Relaxed structures: Pnma Sr2Sn(100) on P42/nmc ZrO2(001)

1 cell of Sr2Sn(100) on 4 of ZrO2(001), with [010] along [110]; the film is strained by +0.9% and −5.0% in the plane and +2.1% along its normal. The learned potential PET-MAD placed the film on the substrate, for up to three pairs of terminations. DFT then relaxed up to 6 Å on each side of the interface, with the rest of the substrate held and the rest of the film rigid, and the same atoms of each slab alone.

The interface (56 O, 12 Sn, 24 Sr and 28 Zr atoms), relaxed in r2SCAN+rVV10:
120
Lattice="3.5958 3.5958 0 -7.1917 7.1917 0 0 0 57.6" pbc="T T F"
O -1.817 3.603 6.767
O 1.779 3.603 6.767
O -5.412 7.199 6.767
O -1.817 7.199 6.767
Zr 1.781 1.804 7.715
Zr -1.815 5.4 7.715
Zr 1.781 5.4 7.715
Zr -1.815 8.995 7.715
O -0.016 1.808 8.652
O -3.612 5.404 8.652
O -0.016 5.404 8.652
O -3.612 9 8.652
O -1.815 3.605 9.384
O 1.781 3.605 9.384
O -5.41 7.201 9.384
O -1.815 7.201 9.384
Zr -0.019 3.597 10.354
Zr 3.577 3.597 10.354
Zr -3.615 7.193 10.354
Zr -0.019 7.193 10.354
O -0.007 1.799 11.36
O -3.602 5.395 11.36
O -0.006 5.395 11.36
O -3.602 8.991 11.36
O -1.799 3.596 11.964
O 1.796 3.596 11.964
O -5.395 7.192 11.964
O -1.799 7.192 11.964
Zr -1.798 1.798 12.974
Zr 1.798 1.798 12.974
Zr -5.394 5.394 12.974
Zr -1.798 5.394 12.974
O 0 1.798 14.015
O -3.596 5.394 14.015
O 0 5.394 14.015
O -3.596 8.99 14.015
O -1.798 3.596 14.533
O 1.798 3.596 14.533
O -5.394 7.192 14.533
O -1.798 7.192 14.533
Zr 0 0 15.574
Zr -3.596 3.596 15.574
Zr 0 3.596 15.574
Zr -3.596 7.192 15.574
O 0 1.798 16.615
O -3.596 5.394 16.615
O 0 5.394 16.615
O -3.596 8.99 16.615
O -1.798 3.596 17.134
O 1.798 3.596 17.134
O -5.394 7.192 17.134
O -1.798 7.192 17.134
Zr -1.798 1.798 18.175
Zr 1.798 1.798 18.175
Zr -5.394 5.394 18.175
Zr -1.798 5.394 18.175
O 0.008 1.763 19.195
O -3.578 5.407 19.187
O -0.001 5.443 19.181
O -3.619 8.954 19.193
O -1.762 3.598 19.715
O 1.769 3.594 19.727
O -5.412 7.079 19.889
O -1.792 7.277 19.885
Zr -3.512 3.666 20.741
Zr -0.003 3.567 20.81
Zr -3.678 10.669 20.761
Zr -3.597 7.179 20.864
O 0.003 1.658 21.75
O -0.045 5.486 21.723
O -3.287 5.407 21.756
O -3.951 8.94 21.768
O -1.635 3.581 22.369
O 1.585 3.561 22.387
O -5.328 6.958 22.908
O -1.934 7.401 22.9
Zr 1.786 5.367 23.236
Zr 1.704 1.716 23.406
Zr -1.759 5.443 23.367
Zr -1.841 8.977 24.18
O 0.104 5.499 24.329
O -0.161 1.641 24.378
O -3.335 5.062 24.499
O -3.907 9.309 24.521
Sr -3.101 3.258 26.283
Sr 3.1 3.936 26.457
Sn -1.841 9.014 27.425
Sn -0.06 3.673 27.788
Sr -2.329 5.991 28.56
Sr -5.25 8.835 29.514
Sr -2.259 2.279 30.064
Sr -5.178 5.19 31.013
Sn -2.025 5.633 31.922
Sn -0.224 0.237 31.968
Sr 0.233 3.373 32.778
Sr -4.134 7.76 33.875
Sr -3.355 3.357 34.293
Sr -0.53 0.55 35.396
Sn -0.07 3.681 36.203
Sn -5.464 5.482 36.253
Sr -2.327 5.943 37.059
Sr -5.151 8.751 38.162
Sr -2.339 2.364 38.58
Sr -5.16 5.17 39.673
Sn -0.224 0.237 40.536
Sn -2.025 5.633 40.489
Sr 0.233 3.373 41.346
Sr -4.134 7.76 42.443
Sr -3.355 3.357 42.861
Sr -0.53 0.55 43.964
Sn -0.07 3.681 44.77
Sn -5.464 5.482 44.821
Sr -2.327 5.943 45.627
Sr -5.158 8.777 46.77
Sr -2.298 2.32 47.274
Sr -5.053 5.073 48.192
Sn -1.952 5.57 48.984
Sn -0.144 0.163 49.424
Sr 0.142 3.469 50.316
Sr -4.146 7.756 50.72

The strained slab of Pnma Sr2Sn(100) alone (12 Sn and 24 Sr atoms), relaxed in r2SCAN+rVV10:
36
Lattice="3.5958 3.5958 0 -7.1917 7.1917 0 0 0 38.4" pbc="T T F"
Sr 0.223 6.933 6.897
Sr 3.117 4.036 7.278
Sn -0.185 3.744 8.184
Sn -1.964 9.119 8.607
Sr -2.469 6.029 9.383
Sr -5.225 8.785 10.275
Sr 1.236 5.92 10.813
Sr -1.615 8.774 11.941
Sn -2.054 5.614 12.746
Sn 3.343 3.814 12.792
Sr 0.204 3.354 13.603
Sr -4.164 7.741 14.699
Sr 0.212 6.934 15.118
Sr 3.036 4.127 16.22
Sn -0.099 3.662 17.027
Sn -1.898 9.059 17.078
Sr -2.357 5.924 17.884
Sr -5.18 8.732 18.987
Sr 1.228 5.941 19.405
Sr -1.593 8.747 20.497
Sn -2.054 5.614 21.314
Sn 3.343 3.814 21.36
Sr 0.204 3.354 22.171
Sr -4.164 7.741 23.267
Sr 0.212 6.934 23.686
Sr 3.036 4.127 24.788
Sn -0.099 3.662 25.595
Sn -1.898 9.059 25.646
Sr -2.357 5.924 26.452
Sr -5.188 8.758 27.595
Sr 1.268 5.896 28.098
Sr -1.486 8.65 29.016
Sn -1.981 5.551 29.808
Sn 3.423 3.739 30.249
Sr 0.113 3.45 31.14
Sr -4.175 7.737 31.545
